Relaxed structures: amorphous SiO2/HfO2 with an oxide layer of 75% Sm and 25% Dy

Each slab has the added oxide between SiO2 below and HfO2 above. Learned potentials melted, quenched and relaxed it. DFT then relaxed only its middle, for up to 12 steps.

A slab (Dy2Hf24O108Si24Sm6), relaxed in r2SCAN:
164
Lattice="10.5 0 0 0 10.5 0 0 0 29" pbc="T T F"
O 5.676 0.878 5.082
O 5.989 3.707 5.215
O 4.788 8.552 5.298
O 7.83 5.786 5.49
O 5.156 6.067 5.845
O -0.001 6.681 5.937
Si 5.198 10.013 5.902
Si 5.959 2.256 5.965
Si 6.423 5.077 5.991
O 2.629 6.923 5.977
Si 4.192 7.309 6.205
Si 8.938 6.659 6.345
O 8.448 8.192 6.338
O 2.158 2.069 6.359
O 1.403 4.589 6.354
O 8.978 0.225 6.573
O 7.445 2.252 6.588
O 3.774 10.405 6.571
Si 1.363 6.176 6.677
O 10.113 2.678 6.881
O 6.44 9.789 6.923
Si 1.163 3.161 7.041
O 4.737 2.256 7.065
Si 8.029 9.513 7.131
Si 3.377 1.341 7.155
Si 8.837 1.728 7.185
O 6.666 4.734 7.585
O 4.245 7.67 7.802
O 8.926 6.031 7.855
O 1.363 6.406 8.305
O 6.693 7.176 8.426
Si 7.486 5.762 8.539
O 1.645 3.34 8.596
O 2.813 1.052 8.652
O 8.263 9.516 8.741
O 8.643 1.626 8.793
Si 5.213 7.354 9.043
Si 8.191 0.339 9.642
Si 1.951 2.031 9.581
O 0.53 8.703 9.712
Si 1.307 7.2 9.757
O 4.66 6.112 9.86
O 0.774 0.993 10.028
O 7.357 5.057 10.015
O 5.295 8.737 9.958
O 6.692 0.545 10.114
O 5.389 3.129 10.519
O 2.67 7.508 10.582
Si 0.269 10.054 10.618
O 0.538 6.089 10.702
O 2.815 2.485 10.854
Si 5.748 9.977 10.881
O 9.162 10.443 10.888
Si 6.417 4.266 11.134
O 4.561 0.559 11.347
Si 4.323 2.254 11.4
Si 4.106 6.215 11.413
O 2.876 5.215 11.828
O 5.503 5.338 11.983
Si 1.253 5.474 12.03
O 0.684 9.796 12.141
O 7.337 3.457 12.22
O 6.484 9.517 12.251
O 4.405 7.465 12.415
O 0.574 4.239 12.739
Sm 2.548 8.683 12.777
O 4.532 2.577 12.955
O 1.2 6.735 13.128
O 8.082 5.729 13.263
Sm 6.524 7.309 13.47
Sm 9.212 10.18 13.539
Si 7.871 4.19 13.609
Sm 5.344 0.515 13.801
O 3.341 10.314 13.965
O 9.073 3.308 14.232
O 2.111 2.554 14.349
O 8.152 8.593 14.448
Hf 0.53 3.62 14.706
O 6.616 4.116 14.759
Si 1.439 6.569 14.76
Dy 3.938 3.671 14.862
O 2.41 7.814 15
O 5.63 9.024 15.049
O 2.011 5.082 15.085
O 0.245 10.308 15.079
O 5.002 6.061 15.189
O 0.013 6.609 15.471
O 8.136 0.499 15.551
O 4.874 1.765 15.565
Sm 2.229 0.736 15.657
Si 6.288 5.302 15.869
O 7.495 6.369 15.943
Hf 7.22 9.266 16.249
O 0.295 2.273 16.291
Dy 4.145 7.963 16.336
Hf 9.821 0.651 16.694
Hf 9.235 6.569 16.911
O 3.199 2.842 17.098
O 3.699 10.109 17.105
O 5.824 4.661 17.248
O 9.016 8.682 17.19
O 9.497 4.679 17.439
Hf 4.822 1.365 17.511
O 6.074 7.987 17.495
O 6.425 0.071 17.723
O 0.946 10.165 17.808
O 2.836 7.86 18.1
O 9.191 0.48 18.633
O 6.087 2.45 18.618
O 2.435 5.217 18.577
O 10.021 6.879 18.835
Hf 2.684 9.815 18.931
Hf 2.634 3.278 18.982
Hf 9.877 9.03 19.046
O 3.364 1.218 19.084
O 7.526 6.052 19.142
Hf 6.153 4.419 19.216
Hf 9.603 4.857 19.381
Hf 6.293 7.669 19.378
O 4.907 6.182 19.511
Sm 7.321 0.949 19.647
Hf 3.015 6.681 19.642
O 0.749 3.629 19.841
O 8.03 3.589 19.916
O 4.423 8.741 19.934
O 7.931 8.893 19.9
O 4.338 3.696 19.957
O 1.167 8.755 19.975
O 2.72 5.003 21.555
O 6.217 5.006 21.554
O 9.71 5.007 21.555
O 2.718 10.253 21.555
O 6.218 10.257 21.556
O 9.711 10.258 21.556
O 2.723 2.477 21.747
O 2.724 7.728 21.748
O 6.223 2.48 21.752
O 9.722 2.482 21.752
O 6.224 7.731 21.753
O 9.722 7.732 21.752
Hf 0.973 3.594 22.039
Hf 4.473 3.595 22.039
Hf 7.971 3.597 22.042
Hf 0.973 8.844 22.039
Hf 4.474 8.845 22.04
Hf 7.972 8.847 22.044
Hf 2.723 1.008 23.139
Hf 6.223 1.009 23.142
Hf 9.722 1.011 23.141
Hf 2.723 6.257 23.137
Hf 6.223 6.258 23.141
Hf 9.722 6.261 23.14
O 0.97 4.965 23.507
O 4.472 4.964 23.51
O 7.968 4.967 23.514
O 0.97 10.215 23.509
O 4.473 10.215 23.512
O 7.968 10.218 23.516
O 0.975 2.156 23.565
O 4.471 2.156 23.566
O 7.974 2.159 23.567
O 0.975 7.405 23.565
O 4.472 7.406 23.566
O 7.974 7.409 23.568

A slab (Dy2Hf24O108Si24Sm6), relaxed in r2SCAN:
164
Lattice="10.5 0 0 0 10.5 0 0 0 29" pbc="T T F"
O 1.223 1.496 5.196
O 0.797 4.043 5.189
O 8.543 4.627 5.165
O 10.306 6.548 5.187
O 5.775 4.204 5.426
O 3.434 2.932 5.48
O 0.224 9.252 5.524
Si 10.056 5 5.669
Si 1.808 2.898 5.805
Si 1.114 0.074 5.977
Si 7.151 4.893 5.989
O 6.842 6.506 6.021
O 2.092 7.518 6.017
O 2.669 10.062 6.03
Si 0.482 7.724 6.069
O 4.549 8.046 6.327
Si 4.738 3.371 6.383
Si 3.081 8.616 6.665
Si 5.918 7.465 6.958
O 5.706 2.26 7.153
O 0.391 0.531 7.345
O 10.038 4.964 7.3
O 1.788 3.089 7.442
O 7.397 4.171 7.436
O 6.677 8.809 7.44
O 8.363 1.619 7.53
O 4.088 4.281 7.579
O 0.072 7.45 7.644
Si 7.131 2.637 7.92
Si 9.507 0.617 8.153
O 2.691 8.867 8.23
Si 2.647 4.184 8.315
O 1.87 5.605 8.304
Si 0.286 5.98 8.325
O 5.611 6.534 8.25
O 8.942 9.605 8.257
Si 7.537 9.067 8.785
O 6.898 2.738 9.513
O 7.78 7.536 9.527
O 9.859 0.876 9.712
Si 6.285 6.658 9.721
O 2.793 3.661 9.841
O 10.065 6.035 9.756
Si 2.796 9.322 9.785
O 4.249 10.055 9.79
O 6.836 9.958 9.88
O 10.165 8.678 10.192
O 1.634 10.299 10.265
O 6.617 5.295 10.389
Si 9.422 7.323 10.493
O 5.44 7.769 10.674
Si 5.484 9.649 10.712
Si 0.05 10.242 10.705
Si 6.584 3.651 10.842
O 2.898 8.097 10.864
O 3.817 5.686 11.004
Si 3.549 4.083 11.234
O 5.021 3.389 11.26
Si 3.973 7.152 11.632
O 7.689 3.615 11.95
O 9.011 7.036 11.955
O 5.498 10.122 12.159
O 10.103 10.32 12.193
O 2.614 3.824 12.531
O 4.334 7.229 13.141
Dy 8.101 5.408 13.18
Sm 9.227 8.954 13.812
O 6.135 5.056 13.928
O 7.401 7.596 13.92
O 0.792 7.795 14.063
Si 2.529 3.741 14.208
Sm 5.639 9.311 14.226
O 3.234 9.164 14.403
O 7.717 10.484 14.532
O 4.077 3.366 14.571
O 1.544 2.596 14.812
Si 1.715 8.938 14.788
Si 5.524 3.992 14.945
O 2.119 5.159 14.897
O 0.714 10.208 14.971
O 9.096 5.352 15.14
O 6.528 2.854 15.447
Sm 3.702 6.807 15.479
Dy 0.302 6.454 15.92
Hf 7.253 1.09 16.047
Hf 0.535 1.378 16.037
Sm 7.324 6.635 16.004
O 5.506 7.879 15.96
O 5.563 0.129 16.13
O 9.217 1.973 16.205
O 1.902 8.147 16.246
O 9.204 8.099 16.151
O 5.282 4.961 16.264
O 0.87 2.334 17.778
O 0.345 10.275 17.836
O 7.755 10.434 17.803
Sm 9.086 3.668 17.912
O 0.548 4.993 17.913
Sm 5.471 9.14 17.854
O 7.323 5.154 17.963
O 3.696 7.671 17.956
O 7.376 7.787 18.027
O 3.406 10.315 18.007
Hf 5.534 4.006 18.111
O 3.647 5.069 18.118
O 0.32 7.58 18.06
Hf 9.142 8.796 18.126
O 6.89 2.446 18.263
Hf 2.034 8.789 18.301
O 4.053 2.592 18.448
Hf 2.201 3.702 18.574
Hf 0.375 1.005 19.543
Hf 7.544 0.984 19.544
O 9.223 2.161 19.545
Hf 3.664 0.959 19.574
Hf 0.274 6.253 19.624
Hf 7.338 6.421 19.61
Hf 3.838 6.452 19.614
O 5.568 7.454 19.823
O 9.088 7.494 19.798
O 5.597 0.147 19.86
O 2.054 7.457 19.878
O 2.023 2.208 19.971
O 5.581 4.844 19.962
O 9.114 4.956 20.005
O 1.977 10.131 20.048
O 9.136 10.15 19.989
O 2.002 4.919 20.121
O 0.315 0.825 21.705
O 3.822 0.822 21.7
O 7.327 0.822 21.7
O 0.325 6.077 21.714
O 3.831 6.077 21.705
O 7.326 6.075 21.709
O 3.826 3.548 21.89
O 7.325 3.547 21.899
O 0.323 3.551 21.903
O 0.321 8.797 21.906
O 3.821 8.796 21.899
O 7.325 8.794 21.901
Hf 2.076 4.667 22.189
Hf 5.576 4.666 22.188
Hf 9.073 4.667 22.195
Hf 2.071 9.914 22.188
Hf 5.574 9.91 22.182
Hf 9.071 9.914 22.189
Hf 0.321 2.079 23.289
Hf 3.824 2.079 23.281
Hf 7.322 2.074 23.286
Hf 0.323 7.33 23.299
Hf 3.824 7.328 23.292
Hf 7.323 7.327 23.295
O 2.071 0.787 23.656
O 5.574 0.783 23.651
O 9.069 0.784 23.662
O 2.076 3.227 23.711
O 5.57 3.225 23.712
O 9.071 3.226 23.719
O 2.082 6.035 23.664
O 5.574 6.032 23.665
O 9.072 6.034 23.671
O 2.073 8.478 23.719
O 5.573 8.476 23.715
O 9.071 8.478 23.723

A slab (Dy2Hf24O108Si24Sm6), relaxed in r2SCAN:
164
Lattice="10.5 0 0 0 10.5 0 0 0 29" pbc="T T F"
O 4.267 8.167 5.047
O 5.078 5.465 5.101
O 4.216 2.88 5.176
O 3.462 0.288 5.29
O 9.48 2.924 5.487
O 6.843 3.628 5.54
O 1.594 2.156 5.569
Si 5.203 6.975 5.726
O 1.657 8.867 5.686
Si 3.172 1.799 5.846
Si 5.261 3.991 5.801
O 6.788 7.422 5.829
Si 3.259 9.254 5.798
O 10.28 0.239 5.923
O 8.656 5.58 6.01
Si 0.085 1.847 6.119
Si 8.335 3.964 6.114
O 9.494 8.159 6.059
Si 0.212 9.227 6.41
Si 8.275 7.118 6.49
O 4.516 6.729 7.166
O 4.916 3.97 7.413
O 3.715 9.208 7.368
O 3.427 1.845 7.457
O 0.013 2.103 7.72
O 8.313 3.641 7.695
O 0.502 9.185 8.028
O 8.092 7.309 8.111
Si 3.869 7.798 8.166
Si 4.4 2.756 8.386
Si 9.313 2.744 8.588
O 2.362 7.375 8.594
O 5.733 1.923 8.781
O 8.341 1.567 9.222
Si 1.053 8.155 9.158
O 10.375 7.107 9.485
O 4.705 7.881 9.548
Si 8.743 7.149 9.583
O 3.733 3.372 9.702
O 9.993 3.648 9.734
Si 6.905 1.914 9.903
O 5.824 5.548 10.162
O 8.366 5.695 10.18
O 8.171 8.302 10.516
O 1.469 8.921 10.536
O 7.108 3.366 10.552
Si 4.83 6.703 10.642
O 3.381 5.871 10.836
Si 3.177 4.206 10.945
Si 7.149 4.924 10.867
O 6.415 0.958 11.129
O 1.651 3.796 11.114
Si 0.037 3.654 11.261
O 10.024 2.37 12.017
O 10.182 5.01 12.135
O 5.236 7.26 12.094
Si 1.479 8.78 12.151
O 3.858 3.971 12.389
O 7.184 5.084 12.472
O 1.252 7.149 12.521
Sm 7.309 8.472 12.468
O 3.057 8.832 12.672
Si 6.427 0.931 12.773
O 0.598 9.815 12.934
Si 10.423 6.298 13.046
O 5.313 10.155 13.078
O 7.795 0.182 13.172
O 9.202 7.343 13.158
Sm 3.433 6.115 13.311
O 5.961 2.293 13.493
Sm 9.927 1.087 13.771
Si 4.074 9.388 13.802
Sm 3.338 2.279 13.958
Hf 7.042 4.208 14.249
O 1.218 2.463 14.407
O 5.345 5.617 14.637
O 0.295 5.927 14.607
O 8.417 2.836 14.727
O 4.396 8.019 14.717
O 6.979 7.908 14.79
O 3.382 10.393 14.84
O 2.935 4.611 14.93
Si 5.699 7.103 15.313
O 8.061 5.533 15.381
Dy 9.119 7.492 15.385
Dy 0.887 4.053 15.745
O 9.396 9.64 15.651
O 4.044 2.402 15.998
O 6.428 3.755 16.306
O 9.955 1.595 16.364
Hf 4.298 4.195 16.438
Si 10.143 0.025 16.746
Hf 8.166 2.588 16.714
O 1.212 10.208 16.707
O 5.623 6.758 16.884
Hf 3.126 9.812 16.875
O 9.627 3.998 17.448
O 2.433 4.268 17.473
O 4.929 10.356 17.525
O 7.55 0.988 17.609
Sm 7.428 5.593 17.575
O 2.96 7.969 17.609
O 9.099 7.187 17.717
O 9.729 10.339 18.334
O 4.738 3.93 18.505
O 2.783 0.232 18.733
O 7.625 3.601 18.809
O 1.032 5.972 19.269
Hf 4.691 0.253 19.363
Hf 7.946 0.273 19.375
Hf 9.704 3.764 19.419
Hf 2.741 3.918 19.379
Hf 2.512 7.346 19.404
O 0.999 2.861 19.469
Hf 9.938 7.343 19.471
O 6.42 9.391 19.512
O 6.297 5.881 19.667
O 1.025 8.603 19.731
Sm 0.889 0.472 19.761
O 6.259 1.56 19.859
Hf 5.995 3.522 19.93
O 9.121 1.891 20.192
O 3.794 2.247 20.218
O 3.551 5.648 20.229
O 9.082 5.569 20.203
O 4.074 8.728 20.208
Hf 5.97 7.639 20.275
O 8.858 8.937 20.274
O 2.261 0.293 21.831
O 7.511 0.29 21.832
O 2.261 3.791 21.833
O 7.509 3.792 21.833
O 2.261 7.292 21.83
O 7.511 7.288 21.83
O 4.789 0.292 22.032
O 10.041 0.289 22.031
O 4.789 3.795 22.031
O 10.039 3.786 22.032
O 4.79 7.293 22.029
O 10.039 7.289 22.029
Hf 3.678 2.043 22.316
Hf 8.928 2.038 22.317
Hf 3.678 5.544 22.316
Hf 8.928 5.539 22.316
Hf 3.678 9.041 22.316
Hf 8.929 9.04 22.316
Hf 1.017 0.287 23.419
Hf 6.264 0.29 23.418
Hf 1.015 3.787 23.419
Hf 6.263 3.792 23.419
Hf 1.014 7.288 23.417
Hf 6.266 7.29 23.418
O 2.312 2.039 23.789
O 5.118 2.044 23.844
O 7.559 2.04 23.788
O 10.371 2.037 23.843
O 2.312 5.542 23.79
O 5.121 5.544 23.843
O 7.563 5.543 23.79
O 10.372 5.538 23.841
O 2.312 9.04 23.789
O 5.12 9.04 23.843
O 7.561 9.043 23.788
O 10.371 9.038 23.843

A slab (Dy2Hf24O108Si24Sm6), relaxed in r2SCAN:
164
Lattice="10.5 0 0 0 10.5 0 0 0 29" pbc="T T F"
O 6.141 0.869 5.121
O 4.824 8.987 5.242
O 6.362 3.542 5.348
O 5.346 5.989 5.3
O 8.602 1.873 5.408
O 3.577 0.885 5.742
Si 7.016 2.098 5.748
Si 4.957 0.007 5.849
O 0.947 1.643 5.882
O 10.083 3.88 5.871
O 9.335 6.486 5.932
Si 5.143 7.518 5.909
O 1.465 5.712 5.976
Si 9.977 2.309 6.217
Si 5.979 4.816 6.278
Si 10.425 5.354 6.428
O 6.708 7.78 6.39
O 1.809 9.721 6.534
Si 2.174 0.802 6.562
Si 7.979 6.825 6.808
O 3.753 7.246 6.773
O 7.331 5.355 6.997
Si 2.366 6.455 7.127
O 6.782 2.084 7.361
O 5.356 10.391 7.447
O 5.014 4.557 7.558
O 1.222 7.476 7.672
O 9.706 1.882 7.764
Si 1.21 9.049 7.882
O 10.347 5.186 8.043
O 8.545 7.534 8.127
Si 6.513 0.741 8.218
O 2.41 1.189 8.158
O 10.334 9.829 8.157
O 7.905 10.429 8.237
O 2.702 5.34 8.254
Si 9.359 0.531 8.598
Si 4.13 4.897 8.875
O 2.157 9.336 9.178
Si 2.338 0.39 9.56
O 6.034 1.282 9.665
Si 10.293 4.882 9.661
O 4.793 6.125 9.694
Si 8.534 7.267 9.725
O 3.998 3.58 9.787
O 8.995 5.738 10.119
O 9.18 0.926 10.171
O 10.127 3.327 10.158
O 1.109 0.958 10.39
O 7.048 7.444 10.371
O 9.501 8.312 10.416
O 3.638 0.543 10.455
O 1.04 5.343 10.669
Si 10.355 1.861 10.844
Si 5.085 1.006 10.926
Si 5.759 6.581 10.941
Si 3.606 3.381 11.326
O 2.031 3.01 11.494
O 6.194 5.283 11.757
O 4.967 7.732 11.844
O 5.777 10.355 11.801
O 4.719 2.323 11.904
Si 1.644 4.571 11.986
O 3.335 4.805 12.16
Sm 8.739 9.004 12.333
O 10.115 1.82 12.438
Si 5.433 9.006 12.773
O 0.745 4.569 13.276
O 9.559 7.385 13.514
Dy 9.025 5.189 13.597
O 6.861 8.722 13.553
O 10.417 9.989 13.586
Sm 5.679 4.585 13.77
O 4.234 9.44 13.779
Si 0.096 1.091 13.862
O 7.462 3.352 14.125
O 1.582 1.544 14.307
O 7.246 6.072 14.363
Dy 3.845 0.922 14.758
O 1.695 7.435 14.842
O 9.554 1.612 15.017
Hf 0.11 8.472 15.007
O 4.158 3.277 15.113
O 5.931 1.127 15.511
Sm 0.922 3.501 15.515
O 9.649 4.781 15.539
O 4.917 5.702 15.626
Sm 3.685 7.793 15.572
Hf 7.604 2.122 15.676
Hf 7.258 7.559 15.714
O 2.443 4.987 16.149
O 5.719 8.66 16.149
O 8.843 8.689 16.094
Si 4.012 4.476 16.215
O 3.35 10.031 16.23
O 0.62 9.796 16.454
O 7.52 3.261 17.325
O 7.827 0.742 17.51
O 7.434 6.639 17.483
Sm 5.402 10.449 17.56
O 3.543 1.601 17.661
O 0.63 3.97 17.737
Sm 9.081 5.029 17.729
O 3.465 6.965 17.693
O 0.436 1.418 17.77
O 4.109 4.19 17.842
O 0.453 6.59 17.806
Hf 9.59 10.24 17.838
Hf 2.123 0.083 17.852
Hf 2.116 5.409 18.178
O 3.541 9.57 18.825
O 8.898 8.727 18.959
O 0.778 9.502 18.973
Hf 7.686 2.171 19.126
O 5.94 8.836 19.08
Hf 3.79 2.655 19.309
Hf 7.316 7.467 19.345
Hf 0.487 2.661 19.365
O 9.129 3.543 19.449
Hf 0.196 7.687 19.428
Hf 4.111 7.778 19.381
O 5.696 1.689 19.512
O 9.233 0.977 19.733
O 2.191 3.932 19.652
O 2.179 1.334 19.799
O 5.625 6.381 19.874
O 9.114 6.353 19.852
O 2.15 6.719 19.855
O 0.414 2.368 21.489
O 3.908 2.37 21.487
O 7.415 2.367 21.486
O 0.413 7.617 21.484
O 3.908 7.62 21.484
O 7.415 7.618 21.481
O 0.418 5.09 21.68
O 3.915 5.093 21.679
O 7.417 5.091 21.674
O 0.417 10.341 21.679
O 3.916 10.345 21.678
O 7.417 10.343 21.68
Hf 2.165 0.962 21.971
Hf 5.667 0.96 21.97
Hf 9.168 0.959 21.971
Hf 2.166 6.211 21.97
Hf 5.668 6.209 21.965
Hf 9.168 6.208 21.967
Hf 0.417 3.624 23.073
Hf 3.916 3.627 23.07
Hf 7.418 3.626 23.067
Hf 0.416 8.873 23.069
Hf 3.915 8.876 23.068
Hf 7.417 8.872 23.067
O 2.165 2.334 23.443
O 5.665 2.335 23.438
O 9.167 2.332 23.442
O 2.163 7.584 23.439
O 5.666 7.583 23.433
O 9.165 7.581 23.436
O 2.168 4.777 23.5
O 5.669 4.775 23.494
O 9.165 4.775 23.496
O 2.167 10.026 23.498
O 5.666 10.024 23.497
O 9.167 10.022 23.498

A slab (Dy2Hf24O108Si24Sm6), relaxed in r2SCAN:
164
Lattice="10.5 0 0 0 10.5 0 0 0 29" pbc="T T F"
O 1.266 4.502 5.127
O 0.423 7.21 5.236
O 9.204 5.132 5.304
O 2.024 1.841 5.453
O 6.231 4.824 5.492
O 1.295 9.807 5.521
O 7.524 7.031 5.561
O 6.347 9.361 5.642
Si 0.225 5.643 5.692
O 9.134 9.117 5.675
O 3.734 3.728 5.836
Si 7.704 5.474 5.899
Si 2.143 3.384 5.956
Si 0.193 8.676 5.961
O 3.873 10.435 6.044
Si 7.675 8.526 6.122
Si 2.305 0.413 6.186
Si 4.957 4.532 6.521
Si 5.14 9.681 6.717
O 4.251 5.845 7.159
O 0.579 5.734 7.286
O 7.866 5.01 7.447
O 1.551 3.405 7.498
O 4.654 8.32 7.457
O 0.396 8.59 7.552
O 5.615 3.677 7.737
O 7.579 8.41 7.748
O 2.048 0.667 7.77
O 5.914 10.472 7.919
O 7.849 2.363 8.187
Si 4.088 7.032 8.246
O 10.1 0.959 8.301
Si 7.139 3.821 8.267
Si 1.022 4.642 8.41
O 2.556 7.418 8.597
Si 7.001 9.549 8.742
Si 1.189 8.236 8.9
Si 1.038 0.634 8.983
Si 8.757 1.394 9.092
O 8.061 0.009 9.431
O 10.361 4.019 9.38
O 2.078 5.11 9.539
O 4.913 6.612 9.548
O 1.253 9.675 9.664
O 6.976 4.18 9.87
O 0.597 7.226 10.041
O 6.259 8.854 9.974
O 1.283 1.804 10.075
O 9.175 2.081 10.496
Si 0.097 2.863 10.524
Si 1.616 6.15 10.742
Si 4.621 6.654 11.128
O 3.028 6.657 11.345
Si 6.578 4.17 11.443
Si 5.818 9.281 11.479
O 4.881 0.043 11.587
O 5.426 5.384 11.775
O 0.474 3.181 12.04
O 0.849 5.515 11.985
O 5.086 7.908 12.005
O 5.873 2.939 12.172
O 7.931 4.591 12.291
O 7.137 9.329 12.393
O 2.973 3.688 12.56
Dy 4.02 1.655 12.678
O 9.245 0.275 12.948
Si 1.515 4.349 12.982
O 2.332 0.61 13.539
Si 7.948 10.12 13.534
Sm 0.333 1.508 13.705
Si 8.146 4.454 13.895
Sm 4.447 4.758 13.998
O 2.316 5.62 13.956
O 6.855 0.573 14.338
O 0.959 3.632 14.352
O 8.608 2.962 14.511
O 9.25 5.414 14.531
O 6.664 4.475 14.595
O 4.651 2.614 14.685
O 8.273 9.062 14.73
O 1.528 7.914 15.011
Hf 6.568 2.389 15.066
Si 2.174 6.458 15.348
Sm 9.611 7.437 15.444
Sm 2.302 9.954 15.444
O 0.644 1.104 15.949
O 3.719 6.312 15.907
Sm 6.253 8.905 15.934
O 4.414 10.144 15.85
Dy 10.199 3.863 16.042
O 0.925 5.829 16.24
O 7.587 6.952 16.198
O 6.538 2.138 16.995
Sm 4.289 1.058 17.726
O 9.486 2.45 17.735
O 2.379 2.379 17.776
O 9.693 7.632 17.776
O 5.767 7.691 17.835
O 6.377 10.206 17.831
O 2.295 10.257 17.798
O 5.968 5.144 17.925
O 9.432 5.083 17.853
O 2.441 7.6 17.917
O 9.453 10.367 17.941
Hf 0.742 1.16 18.065
Hf 7.65 6.428 18.082
O 2.498 5.084 18.157
Hf 4.15 6.398 18.218
Hf 7.874 1.105 18.269
Hf 0.798 6.396 18.354
O 4.444 2.682 19.336
Hf 2.555 3.596 19.425
Hf 2.477 9.025 19.443
Hf 9.532 8.999 19.443
Hf 9.467 3.772 19.46
Hf 5.999 3.909 19.511
O 7.737 7.909 19.486
Hf 5.932 9 19.476
O 0.691 2.623 19.614
O 7.65 2.637 19.555
O 4.192 7.829 19.723
O 0.743 7.871 19.783
O 4.271 10.361 19.767
O 0.605 5.139 19.926
O 4.304 5.168 19.938
O 7.769 5.169 19.902
O 0.737 10.411 19.867
O 7.759 10.429 19.957
O 2.49 4.008 21.571
O 5.994 3.999 21.574
O 9.49 4.003 21.572
O 2.485 9.254 21.571
O 5.992 9.25 21.576
O 9.482 9.253 21.575
O 2.491 1.278 21.773
O 5.991 1.275 21.78
O 9.489 1.278 21.775
O 2.489 6.53 21.757
O 5.988 6.524 21.765
O 9.486 6.528 21.761
Hf 0.737 5.413 22.049
Hf 0.738 0.164 22.061
Hf 4.239 0.164 22.067
Hf 7.739 0.161 22.068
Hf 4.236 5.411 22.055
Hf 7.738 5.409 22.055
Hf 2.491 2.75 23.157
Hf 5.992 2.746 23.162
Hf 9.492 2.749 23.159
Hf 2.487 7.994 23.15
Hf 5.989 7.991 23.155
Hf 9.487 7.992 23.153
O 0.74 4.038 23.522
O 4.238 4.037 23.527
O 7.742 4.036 23.529
O 0.733 9.283 23.526
O 4.233 9.282 23.529
O 7.736 9.28 23.535
O 0.742 1.598 23.588
O 4.24 1.598 23.593
O 7.742 1.596 23.596
O 0.738 6.842 23.577
O 4.235 6.842 23.581
O 7.737 6.84 23.581

A slab (Dy2Hf24O108Si24Sm6), relaxed in r2SCAN:
164
Lattice="10.5 0 0 0 10.5 0 0 0 29" pbc="T T F"
O 4.432 2.27 5.036
O 1.666 3.479 5.153
O 6.175 0.134 5.321
O 9.395 3.806 5.38
O 7.003 2.709 5.454
O 8.606 9.774 5.705
Si 5.783 1.675 5.763
Si 3.135 2.977 5.769
O 7.207 5.324 5.996
O 6.801 7.912 5.978
O 0.163 8.031 6.028
Si 0.353 3.848 6.104
Si 7.929 3.869 6.107
Si 7.053 9.508 6.148
O 0.58 0.2 6.261
O 3.737 4.37 6.334
Si 10.016 9.482 6.444
O 2.503 6.864 6.481
O 0.433 5.36 6.721
O 2.725 1.775 6.774
Si 6.63 6.561 6.883
Si 0.928 6.899 6.934
Si 3.577 5.791 7.08
O 5.041 6.431 7.172
Si 1.262 1.297 7.264
O 0.365 2.667 7.251
O 5.627 1.62 7.398
O 8.175 3.65 7.693
O 6.676 9.743 7.721
O 9.646 9.429 8.013
O 7.392 6.573 8.328
Si 6.426 0.661 8.455
O 2.892 5.455 8.511
O 0.65 7.372 8.489
O 1.536 0.612 8.693
O 7.923 1.244 8.718
Si 8.017 2.849 9.044
Si 10.21 8.487 9.196
O 4.141 3.204 9.504
O 5.51 0.798 9.772
Si 3.61 4.729 9.825
O 9.265 3.288 9.942
Si 7.653 6.96 9.875
O 6.736 3.055 10.048
O 8.935 7.948 10.001
Si 1.275 0.273 10.304
Si 5.282 2.335 10.332
O 4.85 5.647 10.286
O 0.73 9.186 10.266
O 7.984 5.55 10.579
O 6.375 7.668 10.561
O 0.077 5.589 10.652
Si 9.315 4.679 10.883
O 0.205 1.184 11.083
O 2.605 4.616 11.083
O 2.647 0.387 11.169
Si 5.256 6.794 11.389
Sm 1.624 6.682 11.656
O 3.922 7.645 11.788
O 4.861 2.303 11.856
Sm 8.702 1.657 11.977
Dy 2.803 2.608 12.165
O 9.205 3.932 12.297
O 7.374 0.025 12.548
O 6.022 6.092 12.628
Sm 3.349 9.665 12.988
O 1.459 8.471 13.303
O 0.662 6.066 13.662
O 6.999 8.181 13.761
Si 6.84 9.788 13.863
O 2.542 1.183 14.007
O 2.924 3.715 14.04
Si 6.651 6.604 14.066
O 8.817 2.119 14.177
O 5.244 10.071 14.213
Sm 9.94 4.184 14.384
O 8.118 5.927 14.507
Si 1.235 7.362 14.507
Si 2.522 2.489 15.039
O 2.661 7.063 15.116
O 5.581 6.23 15.17
O 7.641 10.423 15.166
Si 8.376 1.344 15.555
O 1.03 2.897 15.577
O 0.088 7.851 15.617
O 3.593 2.242 16.247
Hf 8.953 6.727 16.225
Dy 4.84 0.247 16.34
Sm 3.839 5.629 16.296
O 9.761 1.161 16.39
O 7.223 2.17 16.361
O 7.553 7.992 16.503
O 9.625 4.664 16.557
O 3.08 9.595 16.769
Sm 0.6 9.855 16.928
Hf 0.178 3.095 17.564
O 2.033 4.161 17.766
O 5.149 4.112 17.914
O 2.26 6.761 17.932
O 4.958 6.826 18.009
O 1.629 1.559 18.111
O 5.528 9.402 18.062
O 5.229 1.537 18.174
O 8.866 6.802 18.225
Hf 6.871 2.883 18.254
O 9.067 9.694 18.332
Hf 3.498 2.909 18.404
Hf 3.473 8.326 18.421
O 8.873 2.36 18.491
Hf 7.406 8.37 18.492
O 1.424 9.256 18.845
O 0.03 4.356 19.268
O 7.206 4.558 19.356
Hf 1.826 5.645 19.52
Hf 5.281 5.632 19.573
Hf 5.399 0.219 19.747
Hf 8.762 0.659 19.676
Hf 1.911 0.399 19.788
O 3.543 4.44 19.81
Hf 9.012 5.572 19.761
O 3.672 9.706 19.912
O 7.166 9.784 19.992
O 3.538 1.73 20.12
O 6.953 1.789 20.074
O 6.988 7.014 20.08
O 0.092 1.263 20.243
O 0.143 6.748 20.238
O 3.553 6.974 20.175
O 1.821 0.491 21.822
O 5.322 0.495 21.822
O 8.829 0.491 21.823
O 1.82 5.741 21.823
O 5.319 5.744 21.821
O 8.829 5.742 21.823
O 1.821 3.019 22.018
O 5.317 3.022 22.015
O 8.818 3.019 22.02
O 1.817 8.269 22.022
O 5.317 8.271 22.019
O 8.814 8.268 22.021
Hf 0.069 1.906 22.306
Hf 3.568 1.908 22.306
Hf 7.067 1.909 22.307
Hf 0.066 7.156 22.309
Hf 3.566 7.159 22.308
Hf 7.065 7.158 22.309
Hf 1.82 4.493 23.407
Hf 5.318 4.494 23.406
Hf 8.821 4.493 23.407
Hf 1.818 9.744 23.408
Hf 5.318 9.744 23.407
Hf 8.818 9.742 23.408
O 0.07 0.536 23.78
O 3.567 0.538 23.779
O 7.07 0.538 23.777
O 0.07 3.347 23.83
O 3.57 3.347 23.832
O 7.066 3.348 23.831
O 0.07 5.787 23.782
O 3.568 5.789 23.78
O 7.069 5.787 23.778
O 0.065 8.596 23.832
O 3.568 8.598 23.833
O 7.064 8.597 23.835
